Relaxed structures from a DFT study of the aqueous cleavage of the Si-H bond of Si(OSiH3)2(SiH3)-H (a cluster model of silicon's native oxide) by HF; 3 further explicit waters

They can include metastable forms and fragments. Learned potentials proposed many of the starting structures.

The reactants' complex (1 F, 17 H, 5 O and 4 Si atoms, singlet), relaxed in B3LYP-D4 in a continuum of water:
27
pbc="F F F"
Si 0.114 -1.329 2.09
O 1.243 -0.749 1.035
Si 1.974 0.568 0.395
Si 2.869 -0.003 -1.693
O 0.822 1.744 0.178
Si 0.439 3.25 0.775
H 2.967 1.095 1.363
F -3.273 0.376 -0.015
O -0.799 -1.954 -1.7
O -1.313 0.658 -1.375
O -2.998 -2.394 -0.104
H 0.67 -1.312 3.465
H -1.104 -0.488 2.037
H -0.206 -2.718 1.696
H 1.778 -0.407 -2.617
H 3.585 1.166 -2.268
H 3.826 -1.131 -1.549
H 1.059 4.288 -0.08
H 0.945 3.367 2.163
H -1.034 3.373 0.742
H -3.191 -1.448 0.059
H 0.026 -2.247 -1.285
H -1.521 -2.246 -1.091
H -1.025 -0.283 -1.549
H -2.424 0.535 -0.584
H -0.585 1.065 -0.861
H -2.843 -2.775 0.774

The products' complex (1 F, 17 H, 5 O and 4 Si atoms, singlet), relaxed in B3LYP-D4 in a continuum of water:
27
pbc="F F F"
Si -0.316 -1.298 -2.178
O 0.12 -1.209 -0.577
Si 1.199 -0.577 0.477
Si 2.622 1.075 -0.362
O 0.44 -0.189 1.855
Si -0.241 0.954 2.832
H 3.05 -1.489 -2.503
F 2.118 -1.853 0.906
O -3.013 0.878 -0.148
O -2.408 -1.612 0.888
O -0.4 1.751 -0.441
H 0.46 -0.319 -2.969
H -1.763 -1.01 -2.273
H -0.043 -2.671 -2.66
H 4.034 0.637 -0.205
H 2.43 2.329 0.406
H 2.36 1.316 -1.8
H 0.463 2.247 2.669
H -1.675 1.112 2.514
H -0.092 0.479 4.228
H 3.1 -2.055 -1.996
H -1.343 1.484 -0.328
H -2.882 -0.019 0.246
H -1.514 -1.66 0.502
H -2.893 -2.347 0.481
H -3.455 1.39 0.546
H -0.357 2.659 -0.111

An intermediate (1 F, 17 H, 5 O and 4 Si atoms, singlet), relaxed in B3LYP-D4 in a continuum of water:
27
pbc="F F F"
Si -0.116 2.597 0.87
O -0.465 1.136 0.181
Si -1.298 -0.296 1.017
Si -3.057 -0.316 -0.544
O 0.06 -1.256 0.696
Si 0.243 -2.902 0.698
H -1.297 0.484 2.285
F -2.09 -1.629 1.856
O 0.324 0.637 -2.097
O 2.812 0.58 -1.755
O 2.6 -0.139 0.817
H 0.52 3.439 -0.172
H -1.35 3.263 1.356
H 0.817 2.435 2.013
H -4.33 0.093 0.118
H -3.282 -1.69 -1.078
H -2.868 0.587 -1.714
H 0.259 -3.455 2.073
H -0.825 -3.559 -0.093
H 1.554 -3.172 0.06
H 1.663 -0.444 0.818
H -0.045 0.884 -1.109
H 0.071 1.347 -2.711
H 1.371 0.61 -2.032
H 3.258 -0.139 -2.23
H 2.638 0.579 1.466
H 2.837 0.326 -0.79
